Relaxed structures: amorphous Si92B8 oxynitride with 59% N

A learned potential made each cell by melting and quenching, and DFT then relaxed it at 0 K.

A cell of the glass, with its volume free (B3N35O24Si36), relaxed in r2SCAN+rVV10:
98
Lattice="10.5861 0 0 0 10.5861 0 0 0 10.5861" pbc="T T T"
B 2.504 6.099 0.539
N 3.198 7.464 0.536
Si 0.345 4.847 0.822
N 3.621 4.967 0.852
N 7.08 2.078 0.992
N 2.648 10.1 0.991
Si 5.503 2.679 1.125
Si 8.283 9.479 1.29
N 7.878 5.768 1.408
N 1.043 1.596 1.481
O 4.122 1.834 1.528
O 1.478 5.768 1.488
O 6.74 10 1.702
N 8.98 0.398 1.764
Si 2.755 8.54 1.763
Si 2.673 1.029 1.858
O 10.296 3.925 1.991
Si 7.379 0.867 2.129
N 5.697 3.957 2.252
O 1.292 8.101 2.368
Si 10.387 0.983 2.501
Si 4.202 4.721 2.511
N 8.853 8.51 2.603
Si 7.097 4.876 2.672
Si 8.458 6.857 2.695
O 3.716 8.523 3.068
N 9.917 6.134 3.258
O 0.292 10.315 3.39
O 2.68 1.167 3.501
Si 9.899 4.454 3.5
N 7.017 6.438 3.484
Si 0.685 7.14 3.523
O 9.776 1.993 3.62
N 3.066 3.916 3.609
N 7.049 1.366 3.732
N 8.225 3.979 3.668
N 4.491 5.918 3.754
Si 9.751 9.309 4.003
Si 8.33 2.405 4.261
O 1.796 6.286 4.26
O 4.957 10.246 4.267
Si 3.162 2.42 4.441
Si 3.077 5.412 4.532
Si 4.1 8.905 4.595
Si 5.87 6.511 4.683
O 0.026 8.113 4.663
O 0.288 3.989 4.774
Si 5.822 0.872 4.859
N 4.666 2.068 5.233
N 5.18 7.85 5.48
O 2.671 8.861 5.456
N 9.078 9.936 5.455
O 8.545 2.151 5.858
N 2.44 2.702 6.041
N 6.621 5.694 5.979
O 3.094 5.433 6.15
Si 1.038 3.718 6.187
N 6.613 0.44 6.315
Si 8.303 0.609 6.397
B 6.041 4.682 6.5
Si 4.141 2.531 6.823
Si 9.846 9.384 6.928
O 0.875 9.567 6.974
Si 2.495 9.311 7.062
N 4.204 9.65 7.12
N 5.069 4.018 7.177
Si 5.094 8.117 7.208
N 0.51 4.463 7.503
Si 3.913 5.286 7.545
Si 5.572 10.517 7.571
O 9.129 8.145 7.744
N 9.154 0.137 7.812
N 4.807 1.479 8.071
N 4.192 6.899 8.135
N 6.369 8.927 8.122
N 3.082 4.167 8.579
Si 7.853 8.291 8.835
Si 1.404 4.688 8.871
N 2.482 9.015 8.853
O 6.993 1.866 8.988
B 5.644 2.184 9.008
O 7.679 6.763 9.429
Si 2.98 7.475 9.408
Si 9.429 0.021 9.501
O 1.777 1.2 9.575
N 1.928 6.152 9.622
O 8.023 4.087 9.899
N 9.545 1.696 10.025
O 0.231 9.895 10.004
Si 1.847 10.161 9.992
N 5.148 3.067 10.067
Si 3.832 4.065 10.075
N 8.339 9.372 10.142
Si 8.017 2.484 10.15
N 0.97 3.732 10.254
Si 0.637 2.081 10.445
Si 8.34 5.615 10.39
O 9.948 5.784 10.492

A cell of the glass, with its volume free (B3N35O24Si36), relaxed in r2SCAN+rVV10:
98
Lattice="10.3211 0 0 0 10.3211 0 0 0 10.3211" pbc="T T T"
O 3.494 9.884 0.105
O 7.25 1.542 0.433
O 6.02 5.788 0.54
N 1.842 3.621 0.646
N 2.495 6.439 0.809
Si 3.568 1.013 0.861
O 9.84 4.348 0.898
Si 0.834 2.3 1.104
N 7.616 8.137 1.303
N 1.952 1.025 1.474
N 4.816 8.005 1.517
O 10.033 9.649 1.456
Si 5.428 4.706 1.729
Si 2.273 4.881 1.734
O 4.904 1.04 1.822
Si 6.435 1.65 1.808
Si 6.273 7.083 1.767
O 3.878 4.483 1.856
Si 3.217 7.535 1.962
Si 8.494 9.47 1.98
N 6.384 3.354 2.114
B 9.465 3.78 2.081
Si 1.144 10.04 2.265
N 10.04 2.498 2.423
N 7.509 0.511 2.565
N 2.116 8.699 2.667
N 6.169 5.817 2.913
N 8.764 4.677 2.999
N 1.357 4.736 3.246
Si 7.103 4.396 3.328
O 3.16 6.664 3.365
O 8.814 9.165 3.625
O 0.627 0.322 3.667
Si 10.108 5.292 3.923
N 0.229 7.012 3.997
Si 1.894 7.542 3.978
Si 0.078 1.818 4.071
Si 7.855 0.214 4.164
O 3.668 3.797 4.497
Si 2.042 3.937 4.727
Si 9.525 8.124 4.738
N 6.59 3.642 4.779
O 6.685 9.694 4.855
N 8.852 1.338 4.959
N 1.101 2.625 5.049
O 8.189 7.37 5.162
Si 4.884 3.019 5.309
N 4.712 1.371 5.407
N 9.446 4.631 5.426
O 2.279 7.754 5.541
O 10.13 9.162 5.805
Si 7.831 4.129 5.871
N 1.678 5.119 6.066
Si 3.752 0.326 6.217
Si 6.385 9.499 6.428
N 2.196 0.123 6.559
Si 8.526 1.448 6.646
O 7.212 5.458 6.56
Si 2.509 6.516 6.606
Si 7.934 6.873 6.703
O 4.642 3.579 6.821
Si 0.084 5.023 6.815
N 4.21 6.344 6.839
N 4.732 9.373 6.825
Si 0.746 9.924 6.942
O 7.441 0.279 7.034
N 7.974 2.981 7.109
N 6.678 7.968 7.147
N 9.605 6.597 7.238
Si 4.939 7.771 7.522
N 9.925 0.965 7.685
Si 4.553 4.882 7.737
N 1.841 6.886 8.178
N 0.001 4.075 8.313
N 0.217 9.054 8.397
Si 0.412 2.392 8.539
O 2.028 2.377 8.488
Si 7.036 3.437 8.519
Si 0.228 7.319 8.475
O 6.371 1.907 8.643
N 5.947 4.757 8.621
B 9.576 10.043 8.686
N 3.339 4.788 8.972
N 4.284 7.56 9.147
O 7.355 6.92 9.301
Si 2.951 6.415 9.44
N 8.385 9.86 9.411
Si 6.952 0.621 9.472
B 6.839 5.52 9.539
Si 2.826 3.307 9.596
N 7.93 4.484 9.589
Si 9.547 4.875 9.711
N 6.064 9.497 9.723
O 10.043 6.464 9.797
Si 7.45 8.433 9.875
O 10.301 1.929 10.052
O 3.928 2.222 10.144
Si 4.653 8.783 10.267

A cell of the glass, with its volume free (B4N36O26Si37), relaxed in r2SCAN+rVV10:
103
Lattice="10.7452 0 0 0 10.7452 0 0 0 10.7452" pbc="T T T"
O 9.712 1.362 0.408
N 8.112 5.622 0.37
N 10.399 4.568 0.47
O 2.211 3.947 0.681
Si 1.905 9.366 0.827
O 4.515 3.517 0.856
N 3.486 8.538 0.899
B 3.42 4.204 1.284
N 0.557 8.621 1.353
Si 6.309 7.835 1.574
N 2.657 10.599 1.93
Si 9.673 1.378 2.016
Si 7.979 6.094 2.033
N 7.976 7.896 1.961
O 5.669 9.245 2.032
Si 10.47 4.385 2.15
Si 4.075 9.592 2.175
N 6.247 6.263 2.291
N 3.589 5.089 2.418
O 5.624 1.11 2.562
N 10.697 2.662 2.615
O 10.277 0.055 2.696
N 8.171 1.84 2.682
N 8.851 4.727 2.721
Si 0.093 9.171 2.821
N 0.972 5.184 2.923
B 8.42 8.706 3.028
Si 5.206 5.277 3.152
B 2.398 5.453 3.15
Si 7.064 0.673 3.332
N 6.171 3.812 3.308
Si 7.89 3.434 3.397
N 9.664 8.252 3.621
Si 2.386 10.522 3.62
Si 5.4 2.341 3.662
N 7.801 9.927 3.667
O 3.859 2.727 3.931
N 3.934 9.835 3.934
Si 0.664 2.251 4.046
O 1.249 9.452 3.954
N 1.882 1.175 4.509
N 2.421 5.829 4.565
Si 0.879 5.15 4.67
N 5.004 6.119 4.672
N 6.434 1.516 4.798
N 7.914 6.369 4.835
Si 2.738 2.591 5.084
N 8.398 3.33 5.092
N 1.24 3.472 5.073
Si 9.708 7.447 5.125
N 10.225 5.705 5.336
Si 6.404 6.941 5.31
N 6.182 8.66 5.365
Si 4.546 9.236 5.428
Si 7.71 9.613 5.396
Si 8.701 5.003 5.536
Si 3.594 6.378 5.616
O 0.502 7.837 5.642
Si 7.587 2.004 6.024
N 3.349 8.046 5.996
O 8.774 8.543 6.045
N 8.201 0.328 6.333
N 3.662 2.686 6.529
Si 1.703 8.38 6.514
N 4.744 10.452 6.61
O 6.109 6.522 6.869
O 8.429 5.078 7.14
O 1.393 9.889 7.085
Si 4.083 1.14 7.245
N 3.21 5.528 7.186
O 7.172 2.73 7.458
Si 3.616 3.978 7.623
Si 7.264 5.949 7.798
Si 8.727 10.555 7.955
N 1.424 7.706 8.126
O 2.811 0.903 8.2
Si 5.645 10.296 8.198
O 5.322 1.189 8.327
O 9.954 9.573 8.472
O 7.225 9.998 8.471
O 9.223 1.225 8.6
Si 2.393 6.413 8.566
Si 0.844 9.324 8.57
O 7.794 7.089 8.824
Si 7.162 3.407 8.992
N 6.482 4.983 8.982
O 3.957 3.468 9.069
O 1.572 5.155 9.205
N 4.509 9.585 9.287
Si 3.209 0.044 9.536
O 3.618 6.876 9.504
O 0.588 2.732 9.558
N 8.732 3.546 9.705
Si 9.788 2.19 9.754
N 1.751 9.977 9.924
Si 6.983 6.307 10.048
O 6.29 2.546 10.081
Si 4.382 8.117 10.241
Si 4.686 2.566 10.292
Si 1.044 4.113 10.326
O 3.84 1.206 10.527
B 9.036 4.607 10.64
N 5.914 7.484 10.691

A cell of the glass, with its volume free (B3N35O24Si36), relaxed in r2SCAN+rVV10:
98
Lattice="10.5223 0 0 0 10.5223 0 0 0 10.5223" pbc="T T T"
O 2.006 3.724 0.016
N 8.752 1.164 0.086
O 8.645 4.845 0.411
O 4.321 6.975 0.524
Si 8.351 8.62 0.747
Si 5.609 4.195 0.775
Si 2.677 6.786 0.75
O 6.673 2.964 0.889
N 1.621 8.16 0.915
N 0.728 1.37 1.189
Si 9.724 0.592 1.403
O 4.232 3.741 1.418
N 9.742 9.295 1.361
Si 2.656 4.021 1.482
N 7.804 7.211 1.5
Si 7.898 5.526 1.623
N 6.945 9.564 1.599
O 6.308 5.264 1.74
N 2.388 5.647 2.035
Si 0.435 8.403 2.156
B 1.106 2.032 2.409
O 2.055 2.992 2.542
Si 6.737 8.034 2.586
N 8.887 0.766 2.938
O 8.638 4.968 2.939
O 0.271 6.965 2.953
O 5.314 7.475 3.109
Si 7.47 10.339 3.123
O 0.65 9.404 3.431
Si 1.694 6.303 3.482
O 0.444 1.793 3.604
O 6.126 0.429 3.78
O 2.852 0.116 3.917
N 2.67 7.746 3.906
N 7.632 8.738 3.862
B 9.8 1.187 3.986
Si 1.99 9.284 4.303
Si 8.088 4.667 4.413
O 6.464 4.883 4.385
Si 4.295 7.655 4.38
O 8.454 3.159 4.85
N 1.529 5.29 4.877
Si 5.659 10.471 5.308
N 9.604 1.22 5.44
Si 2.846 0.57 5.534
N 4.888 8.853 5.468
B 9.505 2.689 5.632
Si 5.411 4.913 5.605
N 8.852 5.646 5.562
N 4.371 6.364 5.648
Si 7.752 8.669 5.574
N 4.487 1.038 5.737
N 4.08 3.894 5.658
O 1.982 9.708 5.901
Si 0.029 5.316 5.963
Si 2.786 4.997 6.059
O 9.258 9.079 6.107
N 7.128 10.226 6.108
Si 8.774 0.126 6.413
N 10.416 3.523 6.359
N 6.948 7.399 6.389
N 2.358 1.906 6.461
Si 4.042 2.441 6.569
Si 5.264 7.608 6.667
Si 7.76 5.977 6.896
N 6.395 4.856 7.004
N 0.504 6.537 6.961
Si 1.217 2.854 7.279
N 2.228 4.288 7.592
O 8.943 0.627 7.929
N 4.947 2.584 8.03
O 4.524 10.332 8.103
N 4.729 7.489 8.284
Si 6.09 3.87 8.381
N 8.507 6.036 8.396
Si 10.232 6.482 8.387
O 0.81 2.258 8.754
Si 4.146 9.009 8.945
N 7.677 3.335 8.978
Si 4.53 1.207 9.089
O 2.568 8.801 9.085
Si 1.704 4.705 9.238
N 0.03 4.961 9.222
Si 8.86 4.625 9.345
O 10.501 7.769 9.353
Si 9.224 10.521 9.374
Si 4.373 6.263 9.532
N 0.42 10.324 9.621
N 5.398 4.86 9.668
N 2.636 6.054 9.679
Si 1.147 8.796 9.849
N 7.965 9.284 9.751
N 6.128 1.004 9.855
N 3.098 1.166 9.907
Si 1.453 1.264 9.991
Si 7.385 2.125 10.211
O 5.07 9.177 10.287
Si 6.453 9.979 10.42
